Relaxed structures: amorphous SiO2/HfO2 with an oxide layer of 75% Y and 25% Be

Each slab has the added oxide between SiO2 below and HfO2 above. Learned potentials melted, quenched and relaxed it. DFT then relaxed only its middle, for up to 12 steps.

A slab (Be2Hf24O107Si24Y6), relaxed in r2SCAN:
163
Lattice="10.5 0 0 0 10.5 0 0 0 29" pbc="T T F"
O 4.413 2.258 5.393
O 3.94 5.146 5.443
O 2.058 3.404 5.581
O 4.41 7.723 5.697
O 5.436 10.142 5.784
O 2.868 0.084 5.853
Si 3.628 3.621 5.926
O 1.858 6.798 5.852
O 9.622 7.086 5.901
Si 4.308 0.776 6.141
O 0.536 1.276 6.09
O 7.02 7.79 6.058
Si 3.434 6.524 6.179
Si 5.616 8.594 6.348
O 0.703 9.109 6.271
O 10.113 3.799 6.422
Si 0.883 2.815 6.511
O 7.891 5.193 6.531
Si 0.564 7.515 6.529
Si 1.424 10.497 6.59
Si 8.194 6.815 6.652
O 8.135 2.381 7.243
Si 8.693 3.921 7.196
O 3.928 3.719 7.515
O 4.317 1.161 7.733
O 3.536 6.479 7.788
O 1.507 2.741 8.027
O 5.439 8.671 7.965
O 0.491 7.145 8.125
O 1.609 0.13 8.212
O 8.406 7.182 8.233
O 6.822 0.281 8.261
Si 7.302 1.797 8.527
Si 4.563 2.6 8.47
O 6.127 2.892 8.568
O 8.848 4.271 8.756
Si 1.221 1.483 9.014
Si 6.03 9.64 9.115
Si 9.74 7.282 9.171
O 10.154 1.329 9.336
Si 3.278 6.628 9.362
O 9.717 8.811 9.726
O 2.324 5.413 9.895
O 2.597 8.049 9.853
O 4.057 2.759 9.975
O 7.872 1.885 10.065
Si 7.963 4.879 10.143
O 6.997 8.778 10.09
O 4.903 10.161 10.115
O 4.65 6.535 10.221
O 8.132 6.517 10.289
O 1.984 1.425 10.44
O 6.377 4.69 10.425
O 10.48 6.47 10.407
Si 9.293 1.44 10.694
Si 1.283 5.799 11.081
Si 3.282 2.067 11.2
Si 7.424 7.699 11.175
Si 9.853 9.147 11.285
Si 5.402 5.65 11.355
Si 2.308 8.337 11.444
O 9.16 0.076 11.554
O 8.617 4.49 11.559
O 10.037 2.413 11.709
Be 9.965 3.901 11.652
O 0.9 9.146 11.737
Si 4.809 10.08 11.76
O 0.74 4.604 11.967
O 4.193 1.047 12.05
O 6.428 6.791 12.093
O 2.029 6.861 12.076
O 8.73 8.194 12.094
O 3.575 9.046 12.125
O 2.758 3.055 12.327
O 4.535 4.983 12.493
O 6.168 9.759 12.514
Be 3.367 4.225 13.15
Y 0.837 2.66 13.603
Y 8.687 5.823 13.697
Y 7.747 9.928 14.171
O 10.033 1.095 14.317
O 9.969 4.218 14.312
O 2.534 4.214 14.515
O 8.182 7.722 14.748
O 0.108 6.755 14.849
O 6.671 1.266 14.894
O 3.411 1.339 14.958
O 7.211 5.102 15.096
O 5.938 9.126 15.275
Hf 5.028 0.336 15.638
Hf 0.686 5.06 15.741
Y 6.361 7.038 15.857
O 0.932 2.881 15.968
Hf 2.997 2.866 16.057
O 9.279 9.743 16.063
Y 6.889 3.138 16.199
Hf 10.105 1.05 16.259
Hf 9.615 7.781 16.327
O 4.735 3.917 16.371
O 2.271 5.452 17.081
O 3.816 10.019 17.122
O 5.454 1.507 17.234
O 8.568 1.841 17.157
O 10.038 5.776 17.197
O 7.942 7.222 17.405
O 4.95 6.568 17.504
O 0.798 8.352 17.532
O 1.175 0.853 17.561
Hf 3.908 4.893 17.974
Hf 2.237 9.698 18.148
O 2.876 3.052 18.172
O 7.616 3.946 18.329
Hf 8.34 5.773 18.765
Hf 5.071 0.566 18.939
Y 1.348 6.66 18.919
O 5.746 9.253 18.875
O 10.297 3.403 19.044
Hf 1.257 2.163 19.232
Hf 8.56 2.252 19.198
O 3.025 8.24 19.2
Hf 4.971 7.541 19.301
O 3.036 0.612 19.589
O 10.119 0.931 19.678
O 6.805 1.168 19.661
O 3.351 5.767 19.671
O 6.577 6.214 19.688
O 9.996 6.103 19.771
O 1.397 2.108 21.342
O 4.898 2.106 21.34
O 8.399 2.106 21.34
O 1.397 7.359 21.349
O 4.897 7.357 21.344
O 8.402 7.356 21.347
O 1.4 4.833 21.542
O 4.898 4.832 21.54
O 8.401 4.831 21.54
O 1.4 10.081 21.539
O 4.9 10.081 21.537
O 8.404 10.079 21.539
Hf 3.15 0.696 21.825
Hf 6.652 0.694 21.824
Hf 10.151 0.696 21.826
Hf 3.149 5.947 21.832
Hf 6.651 5.945 21.831
Hf 10.15 5.947 21.834
Hf 1.399 3.359 22.928
Hf 4.899 3.357 22.925
Hf 8.4 3.357 22.926
Hf 1.4 8.612 22.932
Hf 4.901 8.61 22.928
Hf 8.402 8.609 22.93
O 3.152 2.065 23.295
O 6.65 2.065 23.294
O 10.147 2.064 23.299
O 3.155 7.316 23.304
O 6.647 7.317 23.299
O 10.148 7.314 23.308
O 3.149 4.505 23.355
O 6.65 4.505 23.353
O 10.15 4.504 23.356
O 3.149 9.758 23.352
O 6.652 9.758 23.351
O 10.152 9.756 23.355

A slab (Be2Hf24O107Si24Y6), relaxed in r2SCAN:
163
Lattice="10.5 0 0 0 10.5 0 0 0 29" pbc="T T F"
O 0.461 9.756 5.304
O 0.655 1.933 5.41
O 9.621 7.134 5.5
O 3.019 0.403 5.737
O 9.746 4.379 5.803
Si 1.363 0.512 5.914
Si 9.87 8.713 5.998
O 8.379 9.39 5.988
Si 10.28 2.947 6.394
Si 9.252 5.818 6.447
O 5.738 10.232 6.417
Si 4.124 10.233 6.795
O 8.962 2.128 6.933
O 7.651 5.815 6.853
O 4.944 6.432 6.931
O 3.642 8.702 6.855
Si 7.14 9.61 7.045
O 2.16 6.698 7.394
O 1.25 0.537 7.53
O 0.056 8.493 7.451
Si 6.43 6.566 7.645
Si 3.674 7.267 7.566
O 0.745 3.134 7.71
O 6.796 8.162 7.708
O 10.139 5.967 7.804
Si 0.728 7.141 8.046
O 7.773 0.113 8.158
O 4.055 0.388 8.288
Si 8.644 1.46 8.384
Si 0.999 1.764 8.567
O 10.045 1.357 9.225
O 6.143 5.999 9.167
O 3.961 7.389 9.161
O 7.671 2.422 9.291
O 2.241 1.828 9.545
O 1.177 7.357 9.561
Si 3.441 0.734 9.726
Si 5.144 6.888 10.147
O 2.939 9.895 10.48
O 4.513 1.432 10.683
O 5.97 8.1 10.828
Si 7.482 2.732 10.862
Si 0.825 7.211 11.105
O 9.786 6.913 11.19
O 6.044 3.318 11.303
O 3.403 3.787 11.262
O 8.549 3.884 11.33
O 4.418 6.151 11.408
O 7.872 1.408 11.729
Si 4.578 2.696 11.688
O 1.759 5.995 11.838
O 1.362 0.789 11.919
O 1.189 8.572 11.887
Si 2.183 9.855 11.919
Si 3.212 5.225 11.957
O 7.999 9.299 12.064
Be 8.855 6.387 12.17
Si 6.766 8.225 12.242
O 7.428 6.758 12.578
Si 8.183 0.232 12.788
O 0.041 3.016 12.807
Si 9.147 3.85 12.83
Si 0.558 1.513 13.095
O 4.411 2.345 13.227
O 9.503 5.395 13.236
O 9.747 0.509 13.342
O 3.019 9.752 13.261
O 5.848 8.705 13.47
O 3.341 4.897 13.572
O 8.065 3.467 13.954
O 7.278 0.256 14.11
O 1.372 1.505 14.492
Y 0.79 5.943 14.575
Y 7.326 5.74 14.695
O 5.275 6.417 14.844
O 10.475 8.051 14.808
Y 3.974 8.68 14.811
Be 6.705 9.315 14.756
Si 3.881 5.642 14.961
O 2.757 6.829 15.03
Y 3.532 2.38 15.149
O 7.806 8.129 15.151
Y 0.346 10.207 15.402
Y 7.439 2.018 15.546
O 5.363 1.565 15.844
Si 9.215 7.767 15.812
O 9.214 6.115 15.922
O 4.162 4.442 16.048
O 1.483 4.599 16.035
O 5.622 9.504 15.965
O 8.977 0.442 16.148
O 2.325 9.748 16.211
O 7.19 4.327 16.471
O 9.648 8.511 17.203
Hf 5.411 0.275 17.476
O 3.474 1.4 17.588
O 3.616 6.575 17.619
O 7.247 1.286 17.71
O 7.069 6.594 17.677
Hf 5.475 5.028 17.827
O 0.305 0.616 17.942
Hf 2.034 5.15 17.875
Hf 8.64 5.164 17.87
O 0.147 5.971 18.019
Hf 2.247 10.343 18.097
Hf 8.718 10.328 18.074
O 5.425 3.003 18.17
O 6.859 9.434 18.372
O 9.231 3.319 18.452
O 4.085 9.437 18.517
O 1.646 3.364 18.709
O 3.795 4.53 18.969
O 7.047 4.513 19.122
O 1.676 8.728 19.115
Hf 0.181 2.155 19.283
Hf 7.102 2.534 19.301
Hf 3.698 2.563 19.273
Hf 0.056 7.561 19.293
Hf 3.551 7.636 19.282
Hf 7.225 7.732 19.319
O 9.037 8.881 19.58
O 8.823 6.34 19.733
O 5.392 6.766 19.738
O 2.022 1.128 19.837
O 8.84 1.151 19.781
O 5.394 1.269 19.814
O 1.913 6.356 19.799
O 0.145 2.366 21.445
O 3.642 2.367 21.442
O 7.144 2.368 21.443
O 0.147 7.619 21.439
O 3.645 7.618 21.441
O 7.147 7.619 21.44
O 0.141 5.091 21.639
O 3.645 5.091 21.638
O 7.142 5.09 21.637
O 0.144 10.339 21.639
O 3.644 10.34 21.636
O 7.146 10.342 21.637
Hf 1.894 0.955 21.927
Hf 5.395 0.955 21.925
Hf 8.896 0.956 21.928
Hf 1.893 6.204 21.923
Hf 5.394 6.206 21.924
Hf 8.892 6.205 21.925
Hf 0.143 3.618 23.029
Hf 3.643 3.618 23.027
Hf 7.141 3.618 23.027
Hf 0.144 8.866 23.026
Hf 3.644 8.869 23.025
Hf 7.145 8.869 23.025
O 1.894 2.323 23.4
O 5.393 2.322 23.397
O 8.895 2.324 23.4
O 1.893 7.573 23.394
O 5.396 7.574 23.395
O 8.894 7.573 23.396
O 5.394 10.014 23.449
O 1.893 4.764 23.45
O 5.393 4.764 23.452
O 8.89 4.764 23.453
O 1.895 10.014 23.453
O 8.893 10.015 23.454

A slab (Be2Hf24O107Si24Y6), relaxed in r2SCAN:
163
Lattice="10.5 0 0 0 10.5 0 0 0 29" pbc="T T F"
O 3.448 8.718 5.204
O 6.03 9.548 5.333
O 0.634 7.739 5.358
O 8.596 8.468 5.692
O 4.009 0.845 5.8
Si 2.166 7.961 5.929
Si 4.506 9.771 5.915
O 7.993 0.663 5.965
O 9.42 3.087 6.083
Si 7.485 9.611 6.106
O 9.349 5.873 6.175
O 2.666 6.396 6.155
Si 9.773 7.464 6.248
O 10.472 0.589 6.349
O 3.148 3.468 6.267
Si 9.185 1.55 6.643
Si 3.411 1.947 6.862
Si 9.834 4.478 6.888
Si 2.521 4.906 6.864
O 0.948 4.583 7.037
O 1.863 9.152 7.044
Si 1.078 0.036 7.405
O 2.069 1.305 7.521
O 4.611 9.432 7.512
O 7.209 9.273 7.669
O 10.144 7.732 7.824
O 8.902 1.745 8.243
O 4.399 2.02 8.16
O 3.348 5.159 8.221
O 9.188 4.302 8.377
Si 5.838 8.989 8.467
O 0.243 10.16 8.745
O 5.655 7.423 8.855
Si 0.054 8.575 9.199
Si 8.883 2.973 9.292
Si 3.958 1.951 9.7
O 2.979 0.664 9.799
Si 3.533 4.883 9.842
O 5.518 9.752 9.867
O 7.446 3.192 9.988
O 3.169 3.307 10.089
O 1.504 8.666 10.127
O 5.114 5.249 10.178
O 9.525 7.963 10.244
Si 5.76 6.73 10.315
O 9.968 2.542 10.42
O 5.21 1.896 10.676
Si 2.106 10.156 10.676
O 2.611 5.611 10.941
O 7.213 6.979 10.979
Si 6.696 2.314 11.137
O 4.677 7.638 11.14
O 7.531 0.937 11.253
Si 4.883 9.267 11.304
O 0.956 0.496 11.396
Si 8.593 7.662 11.583
O 3.255 9.561 11.679
Si 0.051 1.818 11.752
Y 2.456 7.31 12.225
O 8.501 9.176 12.166
O 5.804 9.747 12.442
O 6.68 3.087 12.547
Si 8.116 0.18 12.558
O 0.717 2.925 12.665
O 9.248 6.758 12.702
O 9.473 1.149 12.812
Y 2.369 4.172 13.369
O 4.004 7.375 13.601
O 4.447 3.949 13.697
O 1.375 6.097 13.706
Be 5.75 0.015 13.82
O 5.025 1.385 13.836
Si 5.62 2.861 13.814
O 7.451 0.281 14.01
Y 9.924 6.356 14.724
Si 5.078 7.774 14.678
O 6.548 7.013 14.79
Y 9.958 2.503 14.912
O 5.393 9.376 14.884
O 1.577 3.065 15.09
O 6.636 2.997 15.172
O 9.605 4.446 15.91
Y 7.92 9.916 16.017
O 9.269 7.957 16.121
O 9.561 0.887 16.23
O 4.535 7.458 16.211
O 2.983 0.576 16.267
Hf 2.61 2.407 16.61
Si 5.99 2.392 16.557
O 4.519 3.129 16.598
O 6.11 0.794 16.728
Hf 6.489 6.912 16.801
Y 4.386 9.648 16.916
O 6.515 8.707 17.598
O 8.169 6.095 17.772
O 1.08 2.17 17.893
O 2.576 4.309 17.932
O 6.477 3.045 17.981
O 0.415 6.156 17.991
Hf 9.603 4.579 18.052
O 0.737 9.464 18.132
O 8.707 9.712 18.097
O 5.595 5.819 18.19
Hf 9.848 7.926 18.192
O 9.076 2.631 18.257
Hf 10.02 0.806 18.383
Hf 4.547 4.109 18.614
O 3.798 2.163 19.006
O 2.957 7.56 19.029
O 3.747 10.126 19.02
Be 4.522 0.87 19.387
Hf 1.932 5.958 19.508
Hf 2.057 9.245 19.634
Hf 7.259 9.462 19.621
Hf 7.542 2.607 19.686
Hf 1.949 2.794 19.668
Hf 7.081 6.094 19.701
O 8.466 7.762 19.689
O 8.422 4.508 19.755
O 8.504 0.8 19.89
O 0.558 4.275 19.934
O 5.93 0.788 20.008
O 0.908 0.86 20.061
O 0.642 7.712 20.107
O 5.952 4.229 20.172
O 3.258 4.482 20.19
O 6.006 7.849 20.164
O 7.109 2.548 21.76
O 1.859 2.558 21.759
O 1.862 6.047 21.754
O 7.111 6.05 21.757
O 1.861 9.55 21.758
O 7.112 9.544 21.759
O 9.835 6.05 21.947
O 4.584 2.548 21.953
O 9.832 2.553 21.95
O 4.586 6.048 21.95
O 4.586 9.547 21.95
O 9.837 9.553 21.953
Hf 0.45 0.803 22.243
Hf 5.701 0.797 22.244
Hf 0.453 4.302 22.24
Hf 5.701 4.299 22.243
Hf 0.453 7.799 22.238
Hf 5.704 7.797 22.243
Hf 3.116 2.549 23.341
Hf 8.366 2.55 23.343
Hf 3.117 6.047 23.339
Hf 8.369 6.048 23.34
Hf 3.117 9.546 23.341
Hf 8.367 9.548 23.342
O 1.823 0.805 23.712
O 7.073 0.799 23.713
O 1.824 4.305 23.716
O 7.076 4.302 23.713
O 1.825 7.799 23.71
O 7.076 7.8 23.717
O 4.263 0.796 23.766
O 9.514 0.801 23.768
O 4.266 4.298 23.767
O 9.517 4.3 23.766
O 4.266 7.797 23.767
O 9.517 7.798 23.763

A slab (Be2Hf24O107Si24Y6), relaxed in r2SCAN:
163
Lattice="10.5 0 0 0 10.5 0 0 0 29" pbc="T T F"
O 0.962 0.732 5.442
O 6.463 9.793 5.389
O 8.982 10.395 5.449
O 8.366 7.775 5.627
O 3.79 0.089 5.67
O 9.45 2.54 5.69
O 7.145 3.904 5.769
Si 9.97 1.032 6.05
O 9.337 5.275 5.999
Si 7.912 9.303 5.968
O 4.889 5.607 6.073
O 4.597 8.189 6.117
Si 5.062 9.721 6.227
Si 2.286 0.317 6.306
O 4.737 3.018 6.313
Si 8.681 3.822 6.337
Si 5.747 4.28 6.504
Si 9.066 6.73 6.681
Si 4.341 6.861 6.978
O 0.046 7.358 7.011
O 1.889 9.407 7.018
O 2.49 1.681 7.18
O 2.732 6.909 7.323
Si 3.699 2.698 7.502
Si 1.471 7.931 7.575
O 7.829 9.237 7.601
O 9.979 0.842 7.666
O 5.452 10.163 7.766
O 8.011 6.479 7.941
O 8.748 3.639 7.957
O 3.157 4.156 8.043
O 6.177 4.528 8.055
O 5.326 6.929 8.287
O 4.516 2.015 8.721
O 0.675 4.201 8.681
Si 6.609 5.971 8.662
Si 6.807 9.943 8.656
O 7.621 0.837 9.014
Si 9.274 0.924 9.119
Si 9.722 3.759 9.219
O 1.502 8.28 9.201
Si 2.151 4.105 9.325
O 9.675 2.311 9.897
Si 3.616 1.521 10.044
O 9.823 10.25 10.007
O 2.427 2.674 10.096
O 6.617 9.142 10.056
O 2.997 10.459 10.085
O 6.924 6.146 10.205
O 9.266 4.884 10.267
O 2.279 5.403 10.271
Si 2.231 9.015 10.459
Si 8.456 6.099 10.885
O 9.082 7.517 10.942
O 3.346 7.818 10.988
O 4.555 1.696 11.341
Si 3.075 6.182 11.434
Y 8.563 9.476 11.449
O 4.591 5.639 11.578
Y 5.694 7.569 11.625
O 1.306 9.15 11.773
O 7.844 5.729 12.318
O 6.874 1.242 12.658
Si 5.399 1.943 12.704
O 2.547 5.924 12.931
O 6.894 8.918 12.951
O 8.692 3.318 13.118
O 9.927 10.338 13.114
O 5.286 3.454 13.268
Si 0.789 9.393 13.32
Si 8.454 4.845 13.504
O 5.284 6.92 13.734
Hf 4.207 5.091 13.818
O 4.747 0.947 13.887
O 9.891 5.473 13.926
Hf 9.47 1.719 13.987
O 0.293 7.976 13.961
O 1.892 10.048 14.25
Hf 6.484 10.337 14.206
O 0.826 2.189 14.273
O 7.364 5.142 14.653
Si 9.977 6.88 14.812
Y 2.782 1.302 15.028
O 2.946 3.906 14.951
O 8.04 0.59 15.134
O 8.477 7.448 15.105
Hf 6.508 7.097 15.317
O 5.687 9.146 15.639
O 9.236 2.612 15.805
O 5.131 5.502 15.797
Y 0.696 3.828 15.859
Y 6.803 3.72 16.143
O 0.224 6.201 16.102
Be 3.342 3.479 16.448
Be 8.517 1.332 16.513
O 4.769 2.743 16.461
O 2.082 2.322 16.881
O 3.774 0.341 17.245
O 7.283 1.973 17.414
O 8.303 4.809 17.394
O 6.071 7.374 17.387
O 3.073 4.695 17.453
O 9.28 0.309 17.568
O 3.469 7.734 17.589
Hf 4.93 9.211 17.57
O 9.439 8.009 17.716
Hf 4.672 5.933 17.775
Hf 9.811 6.046 18.013
O 0.446 4.196 18.113
Hf 5.133 1.979 18.275
O 5.852 4.387 18.267
Si 9.781 9.427 18.32
O 6.059 0.013 18.577
O 0.913 9.438 18.66
Y 2.199 0.815 18.763
Hf 7.822 0.914 19.212
Hf 7.668 4.085 19.242
Hf 2.065 4.541 19.165
O 1.038 6.367 19.167
Hf 2.32 7.913 19.233
O 3.456 2.562 19.427
O 8.97 2.555 19.648
O 3.587 6.074 19.617
O 3.544 9.528 19.567
O 6.398 2.407 19.742
O 8.783 5.773 19.707
O 8.939 9.701 19.691
O 2.391 0.792 21.319
O 7.644 0.798 21.304
O 2.392 4.281 21.325
O 7.645 4.294 21.305
O 2.394 7.78 21.318
O 7.647 7.792 21.302
O 4.915 0.794 21.502
O 10.169 0.794 21.514
O 4.917 4.292 21.508
O 10.17 4.292 21.517
O 4.918 7.79 21.498
O 10.173 7.794 21.509
Hf 3.797 2.542 21.804
Hf 9.054 2.544 21.796
Hf 3.8 6.04 21.803
Hf 9.055 6.044 21.792
Hf 3.801 9.54 21.795
Hf 9.056 9.544 21.793
Hf 1.137 0.79 22.905
Hf 6.385 0.794 22.887
Hf 1.135 4.289 22.909
Hf 6.389 4.294 22.889
Hf 1.137 7.789 22.903
Hf 6.388 7.793 22.884
O 2.428 2.534 23.282
O 5.237 2.543 23.323
O 7.676 2.547 23.261
O 10.485 2.541 23.333
O 2.427 6.038 23.277
O 5.237 6.047 23.323
O 7.677 6.048 23.256
O 10.484 6.044 23.329
O 2.429 9.535 23.266
O 5.237 9.544 23.317
O 7.676 9.544 23.254
O 10.486 9.541 23.331

A slab (Be2Hf24O107Si24Y6), relaxed in r2SCAN:
163
Lattice="10.5 0 0 0 10.5 0 0 0 29" pbc="T T F"
O 3.967 4.629 5.276
O 3.258 1.998 5.511
O 1.226 3.705 5.567
O 4.621 7.228 5.609
Si 2.859 3.557 5.87
O 6.643 5.344 5.939
Si 5.016 5.669 6.022
O 9.648 1.973 6.339
O 9.304 4.615 6.319
O 6.356 9.007 6.273
O 3.869 9.921 6.327
O 8.404 7.239 6.377
Si 10.417 3.417 6.549
Si 4.815 8.59 6.542
O 8.76 9.915 6.5
Si 8.084 5.656 6.703
Si 3.644 0.997 6.758
Si 7.81 8.662 6.905
Si 8.967 0.831 7.288
O 5.014 1.647 7.346
O 2.965 3.715 7.482
O 4.716 5.544 7.6
O 7.546 1.38 7.846
O 2.458 1.23 7.9
O 0.539 3.223 8.068
O 4.599 8.04 8.072
O 8.011 5.58 8.332
O 2.336 6.853 8.256
Si 2.073 2.758 8.434
Si 6.07 1.26 8.493
Si 3.93 6.607 8.498
O 7.625 8.585 8.538
O 9.85 0.458 8.582
O 5.637 10.237 8.862
O 10.43 6.488 9.056
O 0.984 8.976 9.148
Si 1.218 7.396 9.296
Si 8.973 6.014 9.611
Si 6.474 9.103 9.625
Si 0.205 10.242 9.737
O 6.038 2.126 9.843
O 2.494 3.042 9.942
O 3.997 6.008 10.004
O 5.399 8.212 10.466
O 1.133 0.77 10.561
O 9.059 4.717 10.564
O 8.534 7.244 10.592
O 1.714 7.087 10.817
O 9.907 9.54 10.93
O 7.393 9.615 10.854
Si 2.98 6.197 11.258
Si 8.634 8.687 11.336
Si 5.93 2.374 11.459
Si 2.951 3.286 11.474
O 4.545 3.241 11.643
O 7.195 3.342 11.865
O 2.51 4.799 11.883
Si 8.669 4.019 11.977
Si 5.293 7.739 12.006
Si 1.512 0.733 12.15
O 6.492 6.655 12.15
O 3.809 7.096 12.327
O 5.815 1.066 12.376
O 2.166 2.226 12.429
O 9.844 3.105 12.506
O 2.499 10.065 12.552
O 8.684 8.589 12.91
O 0.204 0.714 13.18
O 8.527 5.215 13.155
O 5.354 8.723 13.268
Be 0.014 2.296 13.541
Si 7.179 6.045 13.463
Y 3.106 8.925 14.181
Y 6.19 0.166 14.254
O 6.008 5.289 14.278
Be 8.174 8.559 14.308
O 7.563 7.17 14.668
O 7.003 2.069 14.786
O 0.135 2.225 15.11
Hf 10.169 0.296 15.212
O 3.246 6.872 15.152
O 8.257 9.791 15.209
O 1.128 5.163 15.361
O 1.299 9.742 15.412
Hf 6.339 3.674 15.534
O 4.745 9.531 15.569
Y 9.573 6.129 15.725
Y 5.426 7.09 15.673
O 4.442 3.702 15.935
O 8.119 4.553 16.063
Si 2.079 6.267 16.102
O 0.949 7.371 16.522
Y 0.985 3.475 16.813
O 8.952 7.662 17.127
O 5.744 5.678 17.241
O 9.969 10.264 17.262
O 6.428 0.24 17.413
O 2.884 0.13 17.465
O 2.658 5.533 17.497
O 3.204 8.125 17.49
O 6.256 8.169 17.451
Hf 1.382 9.276 17.538
O 9.684 2.428 17.586
O 6.424 3.084 17.64
O 2.817 2.799 17.711
O 10.115 5.061 17.703
Hf 8.011 9.369 17.704
Hf 4.673 9.617 17.712
Hf 4.409 4.095 17.893
Hf 8.373 3.949 17.982
Hf 6.284 6.741 19.031
Y 9.716 6.782 18.999
Hf 2.792 1.44 19.136
Hf 6.401 1.522 19.081
O 7.859 5.504 19.145
Hf 3.062 6.923 19.116
O 1.125 0.107 19.201
O 8.165 0.265 19.222
Hf 9.955 1.27 19.181
O 4.657 0.395 19.28
O 1.195 7.901 19.312
O 4.539 5.581 19.411
O 4.64 8.183 19.531
O 7.947 8.162 19.487
O 1.031 2.68 19.601
O 4.635 2.842 19.553
O 8.099 2.759 19.635
O 2.838 1.667 21.226
O 6.334 1.669 21.224
O 9.833 1.667 21.221
O 2.837 6.917 21.224
O 6.33 6.918 21.226
O 9.835 6.916 21.222
O 2.838 4.194 21.417
O 6.332 4.195 21.418
O 9.837 4.192 21.417
O 2.838 9.444 21.418
O 6.333 9.445 21.416
O 9.835 9.444 21.416
Hf 1.087 3.078 21.704
Hf 4.585 3.077 21.709
Hf 8.084 3.078 21.706
Hf 1.086 8.329 21.703
Hf 4.586 8.327 21.707
Hf 8.085 8.329 21.706
Hf 2.838 0.413 22.808
Hf 6.336 0.414 22.808
Hf 9.836 0.416 22.806
Hf 2.837 5.664 22.808
Hf 6.334 5.663 22.81
Hf 9.837 5.664 22.805
O 1.082 1.709 23.178
O 4.589 1.708 23.184
O 8.088 1.708 23.181
O 1.089 4.516 23.232
O 4.584 4.513 23.239
O 8.085 4.514 23.232
O 1.083 6.958 23.175
O 4.585 6.957 23.182
O 8.087 6.955 23.176
O 1.088 9.768 23.23
O 4.586 9.765 23.235
O 8.085 9.766 23.232

A slab (Be2Hf24O107Si24Y6), relaxed in r2SCAN:
163
Lattice="10.5 0 0 0 10.5 0 0 0 29" pbc="T T F"
O 2.502 4.258 5.097
O 5.231 5.897 5.319
O 10.445 3.09 5.515
Si 3.899 4.96 5.746
O 7.493 2.953 5.941
O 7.966 6.501 5.976
Si 1.437 3.488 6.11
O 4.702 3.563 6.074
Si 9.06 3.06 6.455
Si 6.396 6.218 6.463
O 0.376 6.528 6.488
O 3.147 6.063 6.719
O 2.119 2.193 6.774
Si 6.14 3.351 6.823
Si 9.309 6.097 6.858
O 9.16 4.525 7.1
O 5.918 7.503 7.319
O 6.425 4.864 7.4
Si 1.668 5.991 7.409
O 9.197 1.808 7.489
O 1.319 4.409 7.47
O 5.834 2.175 7.893
O 3.481 0.656 8.139
O 5.696 10.062 8.057
Si 2.323 1.757 8.326
O 9.209 6.753 8.307
Si 6.169 8.598 8.478
Si 5.029 0.92 8.557
O 7.749 8.847 8.669
O 0.892 1.212 8.848
O 1.892 6.64 8.889
Si 9.854 1.72 8.971
O 2.915 2.857 9.363
Si 8.871 7.893 9.358
O 9.701 3.23 9.594
O 5.442 8.021 9.757
O 10.406 8.25 9.82
O 9.23 0.683 10.089
O 4.956 1.353 10.138
Si 0.954 6.978 10.195
O 0.252 5.523 10.409
Si 3.908 2.5 10.615
O 8.151 7.339 10.685
Si 10.112 4.149 10.847
O 4.628 3.837 11.078
Si 4.863 8.04 11.262
O 3.904 9.275 11.442
O 4.243 6.536 11.508
O 1.624 7.485 11.538
Si 9.122 0.453 11.741
O 6.56 5.323 11.714
O 2.905 1.889 11.785
O 0.457 3.094 11.805
O 8.97 4.572 11.935
Si 4.965 5.156 11.959
Y 1.937 9.541 11.998
Si 7.709 8.055 12.068
O 8.337 9.54 12.093
O 6.129 8.219 12.269
O 8.49 1.733 12.44
O 0.053 0.153 12.495
Si 1.916 2.94 12.588
O 2.443 4.409 12.625
Si 7.768 5.346 12.761
O 8.127 6.892 13.16
O 4.786 4.993 13.548
Y 9.498 3.14 13.686
O 1.506 2.253 14.021
O 7.605 4.38 14.066
O 1.954 9.368 14.13
Y 2.586 5.865 14.205
O 0.255 5.616 14.393
Y 0.032 10.143 14.796
O 4.046 7.479 14.891
O 9.768 8.211 15.147
O 9.048 1.669 15.206
Y 5.508 3.875 15.168
O 4.484 1.875 15.512
O 3.128 4.168 15.53
Si 10.463 6.773 15.503
Hf 2.487 2.432 15.892
Hf 2.847 8.756 15.875
O 1.515 7.189 15.952
O 4.782 9.716 16.223
Y 5.626 7.612 16.36
O 0.597 2.621 16.553
O 5.563 5.449 16.595
O 1.704 10.421 16.555
Si 9.625 1.998 16.665
O 9.634 6.056 16.748
Hf 4.985 0.917 17.207
O 9.767 0.481 17.269
O 3.731 7.792 17.634
O 8.774 2.903 17.702
O 5.987 2.824 17.797
O 3.367 1.996 17.904
Be 0.823 10.41 17.888
O 7.34 8.231 18.049
Hf 9.072 4.95 18.239
O 3.219 4.64 18.32
O 6.685 0.317 18.387
O 0.049 9.025 18.35
Hf 5.212 4.731 18.483
Hf 8.584 9.834 18.568
O 0.436 4.147 18.68
O 7.193 5.395 18.667
O 4.006 10.198 18.876
O 1.267 0.917 19.235
Si 1.897 4.69 19.18
Be 5.52 10.288 19.532
Hf 6.97 2.251 19.625
O 5.174 6.516 19.567
Hf 3.771 8.07 19.551
O 1.713 6.224 19.672
O 9.242 6.367 19.659
Hf 7.178 7.166 19.746
O 8.824 1.024 19.752
Hf 3.246 1.442 19.801
Hf 10.388 2.343 19.791
Hf 0.277 7.69 19.803
O 5.316 1.179 20.221
O 8.773 3.568 20.203
O 5.6 3.717 20.223
O 5.616 8.887 20.227
O 2.014 3.387 20.253
O 1.978 8.792 20.275
O 8.802 8.765 20.253
O 0.15 2.357 21.872
O 3.647 2.357 21.873
O 7.149 2.36 21.872
O 0.151 7.608 21.875
O 3.649 7.608 21.876
O 7.152 7.609 21.875
O 0.156 4.885 22.069
O 3.654 4.884 22.069
O 7.155 4.886 22.067
O 0.154 10.133 22.069
O 3.653 10.133 22.069
O 7.154 10.135 22.066
Hf 1.904 3.769 22.359
Hf 5.404 3.771 22.356
Hf 8.904 3.771 22.357
Hf 1.903 9.02 22.36
Hf 5.403 9.021 22.358
Hf 8.903 9.021 22.359
Hf 0.154 1.106 23.457
Hf 3.654 1.107 23.457
Hf 7.155 1.107 23.455
Hf 0.156 6.356 23.459
Hf 3.656 6.354 23.459
Hf 7.156 6.356 23.458
O 1.9 2.399 23.832
O 5.401 2.401 23.828
O 8.901 2.401 23.828
O 1.901 7.649 23.834
O 5.402 7.65 23.83
O 8.904 7.65 23.832
O 1.907 5.208 23.884
O 5.407 5.209 23.883
O 8.905 5.209 23.882
O 1.905 10.458 23.883
O 5.406 10.459 23.882
O 8.904 10.459 23.882
